Relaxed structures: amorphous Ge30S70

A learned potential made each cell by melting and quenching, and DFT then relaxed it at 0 K.

A cell of the glass, with its volume free (Ge30S70), relaxed in r2SCAN+rVV10:
100
Lattice="14.2316 0 0 0 14.2316 0 0 0 14.2316" pbc="T T T"
Ge 11.207 13.087 0.189
S 1.394 10.331 0.444
S 3.385 9.896 0.556
S 9.323 5.146 0.696
S 5.569 1.301 0.81
S 6.143 12.135 0.783
S 0.175 5.237 0.911
S 0.372 8.61 0.94
Ge 2.333 5.422 1.447
S 10.59 0.487 1.589
S 12.486 11.937 1.609
S 5.698 5.033 1.957
S 2.68 3.311 2.083
Ge 4.825 2.755 2.298
Ge 5.312 13.813 2.271
Ge 7.952 5.534 2.387
S 3.215 12.979 2.498
Ge 3.611 10.792 2.605
S 9.031 10.666 2.69
Ge 6.941 11.441 2.707
Ge 12.264 13.841 2.783
S 7.19 7.525 2.916
S 10.853 7.712 2.933
S 14.12 0.852 2.961
Ge 1.139 8.303 3.033
S 2.85 6.837 3.076
Ge 8.964 8.669 3.613
S 5.434 10.101 3.714
S 6.961 13.381 3.758
S 1.886 10.174 3.933
S 4.323 1.096 4.037
S 8.867 4.352 4.057
S 5.881 2.512 4.21
S 14.071 7.122 4.431
Ge 12.058 7.974 4.793
S 11.909 13.53 4.953
Ge 13.913 0.297 5.122
S 11.842 10.145 5.267
S 1.492 13.305 5.588
S 3.649 4.166 5.704
S 7.982 5.083 5.746
S 8.647 8.821 5.817
S 1.77 4.788 6.261
S 11.452 6.421 6.303
S 13.421 1.99 6.493
Ge 9.267 6.795 6.486
S 6.04 0.386 6.841
S 0.663 9.839 7.065
Ge 12.755 10.359 7.297
Ge 0.919 12.066 7.347
Ge 0.981 2.992 7.374
S 8.422 11.862 7.453
S 6.245 2.312 7.601
Ge 4.178 3.183 7.663
S 2.624 1.611 7.939
S 13.027 12.495 7.886
S 9.42 1.002 7.966
Ge 7.67 13.832 8.173
S 5.875 9.909 8.386
S 8.604 7.123 8.588
S 5.269 6.082 8.749
S 11.58 9.259 8.831
S 2.547 12.303 8.828
S 10.862 4.078 9.026
S 2.728 8.487 8.97
S 0.2 4.143 9.123
S 3.843 4.654 9.323
Ge 7.415 11.176 9.351
S 12.718 1.044 9.662
Ge 9.447 2.436 9.651
Ge 9.196 5.354 9.77
S 7.661 3.755 9.935
Ge 4.667 8.912 9.987
Ge 2.197 10.404 9.992
S 10.709 12.541 10.119
S 6.889 13.205 10.17
S 13.589 7.111 10.439
S 5.663 6.961 10.561
Ge 13.845 2.67 10.675
Ge 12.894 9.228 10.668
S 8.422 9.921 10.897
S 0.245 10.745 11.034
Ge 11.419 0.122 11.218
S 3.902 10.393 11.482
S 9.76 1.552 11.683
Ge 10.095 11.16 11.733
S 1.298 1.784 11.835
S 9.758 6.263 11.754
S 0.88 6.856 11.795
S 12.782 3.934 12.214
S 2.181 3.57 12.356
S 11.608 9.681 12.467
S 6.465 4.32 12.744
Ge 0.419 4.901 12.912
S 12.695 13.819 12.929
Ge 8.118 5.796 13.142
S 9.354 12.221 13.554
S 6.767 7.527 13.67
S 3.293 6.218 13.766
Ge 5.426 5.789 14.053

A cell of the glass, with its volume free (Ge30S70), relaxed in r2SCAN+rVV10:
100
Lattice="14.3829 0 0 0 14.3829 0 0 0 14.3829" pbc="T T T"
S 1.382 0.591 0.256
S 7.743 2.328 0.306
S 4.533 8.579 0.255
S 10.086 7.485 0.436
S 3.667 3.509 0.453
Ge 6.174 0.804 0.755
S 11.414 2.527 0.773
S 6.065 5.349 0.847
S 7.125 13.197 0.95
S 0.801 11.217 0.96
Ge 13.224 3.614 1.54
Ge 10.523 5.566 1.514
S 8.532 8.298 1.496
S 12.562 13.84 1.579
Ge 0.111 0.524 2.108
Ge 7.402 6.524 2.19
Ge 13.741 12.143 2.407
S 4.834 1.276 2.517
S 10.614 10.943 2.488
S 12.49 5.453 2.566
S 8.915 5.076 2.972
S 14.264 2.464 3.14
S 12.475 10.481 3.249
S 7.35 10.867 3.47
S 4.653 13.88 3.516
S 0.83 13.376 3.583
S 6.099 7.289 3.804
S 8.187 0.106 4.029
S 4.154 10.532 4.27
Ge 9.378 10.545 4.32
S 9.642 8.409 4.995
S 0.798 10.187 5.137
Ge 6.213 14.241 5.099
S 11.542 0.563 5.294
Ge 6.114 10.803 5.306
Ge 7.559 7.73 5.45
Ge 9.595 13.904 5.65
Ge 2.792 10.654 6.005
S 9.92 11.735 6.1
S 0.854 0.974 6.191
S 6.099 1.839 6.167
S 7.608 5.693 6.429
S 6.295 12.608 6.618
S 12.529 8.81 6.801
S 6.468 9.169 6.778
S 2.992 12.621 7.011
Ge 14.203 10.238 7.155
Ge 11.124 1.369 7.337
S 11.269 3.591 7.485
Ge 1.023 13.529 7.5
S 2.992 9.058 7.578
S 13.517 12.339 7.568
S 9.142 0.396 7.666
S 5.12 1.583 7.963
Ge 1.643 1.999 8
S 3.665 3.012 8.036
S 0.485 3.875 8.385
S 7.984 5.873 8.408
S 9.45 9.416 8.546
S 1.451 9.84 8.686
Ge 11.524 8.571 8.799
S 12.572 0.88 8.976
Ge 12.871 3.08 8.969
S 6.198 6.613 9.173
S 11.203 6.43 9.313
S 1.567 0.257 9.394
S 0.358 6.78 10.125
S 12.675 9.884 10.187
S 8.762 9.387 10.48
S 10.613 12.756 10.475
Ge 6.892 8.097 10.695
Ge 12.791 5.884 10.796
S 4.988 9.247 10.925
S 12.52 3.714 11.087
S 8.709 1.719 11.185
S 7.119 13.055 11.273
Ge 13.893 8.422 11.378
S 6.003 3.823 11.63
Ge 9.112 13.937 11.651
S 2.287 2.797 11.859
S 13.774 12.988 12.293
S 3.701 6.134 12.372
S 1.023 9.607 12.443
Ge 11.602 12.504 12.47
Ge 6.985 2.093 12.592
S 7.37 7.088 12.626
S 12.561 7.116 12.637
Ge 4.02 3.957 12.658
Ge 5.284 9.907 13.044
S 5.228 0.769 13.1
S 4.37 11.919 13.226
Ge 6.551 12.417 13.331
S 7.423 10.364 13.471
Ge 14.044 11.089 13.453
S 11.876 10.568 13.608
S 10.123 13.709 13.635
Ge 5.41 6.789 13.656
Ge 1.729 2.705 14.041
S 10.676 4.162 14.146
S 0.146 4.261 14.245

A cell of the glass, with its volume free (Ge30S70), relaxed in r2SCAN+rVV10:
100
Lattice="14.3225 0 0 0 14.3225 0 0 0 14.3225" pbc="T T T"
S 12.11 6.468 0.282
S 2.304 12.186 0.345
S 2.584 1.647 0.55
Ge 13.748 7.872 0.74
Ge 11.822 2.981 0.944
S 13.203 10.017 0.933
S 3.79 5.68 1.098
S 9.463 8.896 1.215
Ge 0.487 1.633 1.323
Ge 10.115 11.028 1.433
S 13.871 3.652 1.51
S 7.107 6.067 1.463
S 11.484 0.851 1.604
Ge 9.441 1.72 1.763
S 10.078 3.871 2.019
S 5.662 2.707 2.355
Ge 5.451 4.942 2.421
S 8.263 11.863 2.387
S 0.295 7.066 2.612
S 4.333 13.979 2.911
S 11.558 11.678 3.036
S 0.422 0.322 3.146
S 8.143 0.874 3.389
S 4.176 10.352 3.586
Ge 2.486 0.427 3.959
Ge 9.682 12.265 4.074
S 0.678 10.317 4.23
Ge 13.98 8.336 4.346
Ge 4.91 2.89 4.462
Ge 4.255 12.413 4.498
S 2.708 2.562 4.588
S 5.19 5.112 4.633
S 11.76 8.395 4.566
S 9.503 0.118 4.697
Ge 2.648 9.576 5.003
S 2.567 7.338 5.156
S 2.402 13.143 5.517
S 6.14 1.643 5.835
S 9.39 11.023 5.922
S 5.972 12.397 5.92
S 0.704 7.275 6.031
S 6.341 8.745 6.12
Ge 11.255 9.829 6.239
S 13.053 11.019 6.796
Ge 5.312 10.522 6.987
S 3.091 10.329 7.074
S 11.462 0.214 7.501
S 9.385 7.225 7.488
Ge 5.181 1.579 7.854
Ge 7.433 8.235 8.005
S 9.504 0.161 8.132
S 3.056 0.872 8.071
S 10.763 8.61 8.097
S 1.374 4.213 8.196
Ge 12.281 12.572 8.201
S 6.53 0.123 8.842
S 4.986 3.525 8.899
S 1.148 11.994 9.02
Ge 2.853 2.812 9.106
S 5.998 6.913 9.095
S 7.806 10.157 9.107
S 14.123 13.517 9.072
S 5.806 10.649 9.177
S 10.899 11.689 9.694
S 14.02 8.846 10.16
Ge 9.941 13.65 10.19
Ge 1.265 4.818 10.345
S 2.51 6.632 10.721
Ge 0.687 10.712 10.812
Ge 7.143 0.852 10.873
S 8.537 2.623 10.906
S 9.026 6.553 11.089
S 2.141 2.95 11.215
S 13.659 5.504 11.212
Ge 6.816 7.004 11.163
S 8.125 13.227 11.395
S 11.343 0.438 11.505
S 2.73 10.107 11.505
Ge 0.572 7.339 11.565
S 2.323 13.8 11.699
S 11.318 8.957 12.14
S 5.313 1.108 12.158
S 13.695 11.915 12.162
S 5.794 5.401 12.318
S 6.731 8.915 12.377
Ge 9.945 1.879 12.519
Ge 3.186 11.954 12.638
S 5.413 12.131 12.711
S 11.547 3.337 13.065
S 9.173 6.179 13.095
Ge 12.288 10.611 13.288
S 5.534 13.979 13.586
S 1.168 7.737 13.673
S 5.175 8.622 13.696
Ge 1.735 14.171 13.802
Ge 10.5 7.83 13.871
S 10.681 12.055 13.862
S 13.91 0.364 14.036
S 8.47 1.293 14.117
Ge 5.512 6.487 14.251

A cell of the glass, with its volume free (Ge30S70), relaxed in r2SCAN+rVV10:
100
Lattice="14.2637 0 0 0 14.2637 0 0 0 14.2637" pbc="T T T"
S 6.579 4.374 0.093
S 6.778 10.623 0.317
S 13.487 4.997 0.439
S 3.201 8.992 0.395
S 7.577 12.511 0.367
Ge 5.018 3.066 0.998
S 3.313 4.482 0.968
Ge 8.614 9.532 0.993
S 11.381 12.933 0.986
S 7.927 7.424 1.137
Ge 8.349 3.7 1.228
S 8.351 1.499 1.449
Ge 11.553 4.644 1.518
S 11.334 6.595 2.587
S 11.489 2.718 2.654
S 1.033 6.705 2.786
S 9.505 10.369 2.835
S 0.914 3.027 2.932
Ge 9.102 6.634 2.865
S 5.163 2.576 3.147
Ge 6.996 1.325 3.218
S 8.368 4.574 3.278
S 6.699 13.403 3.431
S 2.854 9.829 3.628
S 14.054 11.553 3.824
S 6.123 10.3 3.936
Ge 13.249 2.789 4.03
Ge 1.021 4.913 4.129
S 13.552 9.581 4.11
S 10.289 13.478 4.121
Ge 1.226 8.442 4.203
Ge 8.174 9.66 4.506
S 13.506 0.762 4.913
S 8.627 7.496 4.86
S 2.472 13.077 4.882
Ge 8.248 13.727 5.04
S 7.953 1.694 5.191
S 2.93 4.649 5.207
S 13.385 4.63 5.302
Ge 4.394 9.631 5.262
S 0.639 12.315 5.531
S 4.957 7.527 5.646
Ge 11.554 0.044 5.734
S 9.173 10.711 6.241
S 1.251 7.773 6.326
Ge 3.096 6.54 6.385
S 5.966 4.642 6.479
S 7.87 12.216 6.691
Ge 3.378 12.801 6.941
S 5.33 13.958 6.908
S 10.591 1.559 7.086
S 11.692 7.939 7.125
S 3.98 10.598 7.195
S 9.466 4.83 7.342
S 11.937 12.73 7.31
Ge 7.427 5.566 7.878
Ge 10.015 6.843 8.116
S 7.961 7.738 8.088
S 3.567 2.567 8.43
Ge 4.758 4.434 8.376
S 7.186 1.851 8.478
S 3.181 6.018 8.54
S 2.193 13.569 8.495
Ge 11.166 0.063 8.635
Ge 5.087 0.958 8.71
Ge 12.34 8.163 9.258
S 12.976 0.735 9.8
S 6.407 5.023 9.79
S 0.2 7.918 9.91
S 9.477 13.711 9.979
S 12.07 10.228 10.056
Ge 8.422 1.42 10.242
S 10.89 6.745 10.17
S 10.016 3.035 10.315
S 4.727 0.041 10.747
S 1.247 11.49 10.902
Ge 11.941 2.233 11.007
Ge 14.044 9.82 11.03
S 13.098 4.102 11.266
S 4.4 3.722 11.733
S 3.143 7.154 11.799
S 12.035 12.496 11.977
Ge 5.315 1.686 12.126
S 7.544 1.894 12.222
S 1.653 5.916 12.483
S 8.539 12.82 12.835
Ge 2.711 4.04 13.142
Ge 1.201 11.291 13.126
S 1.337 2.259 13.203
S 12.104 1.604 13.34
Ge 13.67 3.316 13.268
S 14.064 9.567 13.278
S 4.277 7.837 13.374
Ge 10.454 11.882 13.473
S 10.256 9.681 13.716
Ge 12.837 13.575 13.709
S 3.216 10.968 14.102
S 4.672 1.112 14.188
S 10.015 4.392 14.188
S 0.693 13.261 14.195

A cell of the glass, with its volume free (Ge30S70), relaxed in r2SCAN+rVV10:
100
Lattice="14.4092 0 0 0 14.4092 0 0 0 14.4092" pbc="T T T"
S 3.74 3.061 0.053
Ge 12.55 5.289 0.093
S 10.646 12.195 0.487
S 13.205 0.575 0.578
S 7 8.901 0.641
S 2.557 6.271 0.747
S 8.986 9.374 0.875
Ge 8.832 13.322 1.112
S 11.516 6.828 1.292
Ge 1.149 9.684 1.365
S 0.588 11.828 1.437
S 13.884 4.526 1.754
S 2.543 0.076 1.855
S 9.444 0.904 1.913
Ge 3.889 1.87 1.916
Ge 7.502 2.032 1.903
S 8.498 6.082 1.938
S 5.781 0.652 2.07
S 3.227 9.562 2.23
Ge 6.96 7.604 2.472
Ge 3.274 7.373 2.592
S 13.988 8.681 2.616
S 7.797 12.238 2.808
Ge 12.183 5.439 2.907
Ge 8.827 10.285 2.938
S 5.218 6.376 3.009
S 3.358 3.586 3.277
S 10.81 3.716 3.337
Ge 0.003 11.836 3.579
S 12.743 13.314 3.603
Ge 8.863 4.747 3.663
S 7.324 3.156 3.828
S 10.832 10.147 3.922
S 7.462 8.988 4.143
Ge 2.168 14.321 4.063
S 14.22 9.732 4.358
S 2.085 6.807 4.471
S 0.626 1.447 4.575
S 12.567 6.561 4.773
Ge 11.283 12.14 4.829
S 1.764 12.323 4.856
Ge 2.537 2.495 5.039
S 3.912 0.726 5.218
S 9.487 13.418 5.207
S 8.903 5.797 5.62
Ge 11.064 5.634 6.145
S 10.448 0.449 6.318
Ge 3.403 7.154 6.274
S 5.169 5.802 6.605
S 4.496 9.093 6.575
S 11.743 3.619 6.849
S 12.27 11.755 6.81
S 2.266 3.692 6.865
S 8.42 11.112 7.562
Ge 5.81 7.648 7.7
S 8.04 7.963 7.782
Ge 11.576 13.635 7.826
S 2.186 0.04 8.029
S 11.335 6.752 8.049
S 1.942 6.922 7.997
Ge 2.929 2.125 8.329
S 13.063 0.808 8.381
S 5.172 2.034 8.474
Ge 12.081 4.754 8.732
S 8.499 12.743 8.717
S 8.211 9.548 9.007
Ge 0.386 14.184 9.32
S 14.186 4.842 9.48
S 0.152 11.974 9.549
S 10.373 12.938 9.597
Ge 3.063 7.579 9.846
S 5.278 7.411 9.87
S 2.347 9.684 10.04
S 2.528 2.964 10.338
Ge 4.722 2.537 10.597
S 11.128 4.043 10.623
S 5.467 11.248 10.725
Ge 13.161 4.537 11.422
S 0.629 0.282 11.481
S 2.233 6.373 11.593
S 5.629 4.246 11.705
Ge 3.595 10.458 11.704
Ge 0.493 12.496 11.717
S 5.345 0.919 12.011
S 7.015 10.824 12.032
S 11.164 0.587 12.312
S 8.03 12.564 12.286
S 14.18 3.026 12.685
S 13.205 6.368 12.687
S 13.099 11.762 12.836
S 2.445 12.063 12.751
S 4.348 8.908 13.139
Ge 5.63 2.71 13.336
Ge 2.502 7.688 13.399
Ge 12.365 2.039 13.521
S 0.725 9.012 13.696
Ge 12.048 13.523 13.742
S 7.28 13.588 13.896
S 11.007 3.699 14.072
S 7.515 3.182 14.394

A cell of the glass, with its volume free (Ge30S70), relaxed in r2SCAN+rVV10:
100
Lattice="14.0145 0 0 0 14.0145 0 0 0 14.0145" pbc="T T T"
S 11.982 6.481 0.266
S 6.141 2.295 0.438
S 9.622 3.514 0.409
Ge 9.839 10.803 0.405
S 8.178 6.656 0.574
S 7.779 11.542 0.777
S 11.521 12.174 0.874
S 3.901 13.616 0.899
Ge 2.126 9.407 1.289
Ge 12.395 1.634 1.671
S 0.562 10.939 1.691
S 10.528 9.135 1.755
S 12.746 3.848 1.992
S 1.47 7.412 2.046
S 0.246 0.475 2.065
Ge 8.804 7.855 2.364
S 3.659 0.875 2.506
Ge 5.734 1.699 2.546
S 3.686 10.301 2.64
S 10.61 0.997 2.863
Ge 7.631 11.219 2.94
Ge 10.995 12.813 2.944
S 0.371 3.985 3.206
S 7.069 9.051 3.246
S 6.081 3.616 3.599
Ge 1.789 11.001 3.582
S 7.026 0.264 3.746
S 5.947 12.524 3.664
S 9.143 6.462 4.061
S 9.457 11.71 4.128
Ge 0.886 7.695 4.185
Ge 0.11 13.829 4.185
S 12.79 7.002 4.446
S 12.541 12.315 4.49
S 4.033 7.552 4.672
S 2.044 12.874 4.712
Ge 13.242 4.879 4.941
S 0.903 9.687 5.138
S 2.389 6.453 5.329
S 11.36 3.78 5.407
S 0.203 1.603 5.491
Ge 8.63 8.024 5.687
Ge 5.782 3.109 5.755
S 4.255 1.474 5.943
S 4.856 8.412 6.279
S 4.06 10.394 6.465
S 7.353 12.042 6.57
S 4.976 4.971 6.682
S 7.699 3.007 6.92
S 0.201 4.756 6.973
S 10.26 14.002 7.409
S 3.158 2.445 7.492
Ge 12.268 3.779 7.459
Ge 0.169 0.811 7.571
S 8.027 6.824 7.569
Ge 6.909 4.926 7.796
Ge 5.665 11.222 7.784
S 13.754 12.653 7.95
Ge 8.895 12.381 8.123
S 2.218 0.993 8.516
S 10.773 5.051 8.507
S 10.496 10.833 8.481
Ge 11.644 12.759 8.648
S 12.627 1.967 8.699
S 4.733 12.968 8.79
S 6.634 9.601 8.916
S 3.142 6.244 9.928
S 6.564 4.473 9.973
S 3.207 9.568 9.976
S 2.481 4.309 10.14
S 8.042 13.065 10.068
Ge 10.853 4.44 10.627
Ge 5.32 9.518 10.698
S 9.84 2.477 10.818
S 11.752 13.35 10.815
Ge 5.152 5.934 10.916
Ge 4.585 12.779 11.013
S 13.261 7.527 11.112
S 12.908 4.057 11.401
S 5.341 0.788 11.509
Ge 9.703 12.803 11.546
S 9.654 6.064 11.553
S 13.96 10.617 11.579
S 6.143 7.765 11.762
Ge 2.181 10.446 11.783
S 2.506 12.655 11.819
S 5.746 11.206 12.08
S 9.808 10.618 12.198
Ge 2.648 4.208 12.383
Ge 13.349 5.859 12.582
S 13.183 9.042 12.559
Ge 10.285 1.952 12.929
S 4.711 4.892 12.852
S 8.962 0.158 13.179
S 2.37 2.195 13.271
S 2.862 8.938 13.275
Ge 4.405 1.253 13.48
S 12.368 1.334 13.461
S 1.294 5.548 13.581
Ge 9.987 5.637 13.701
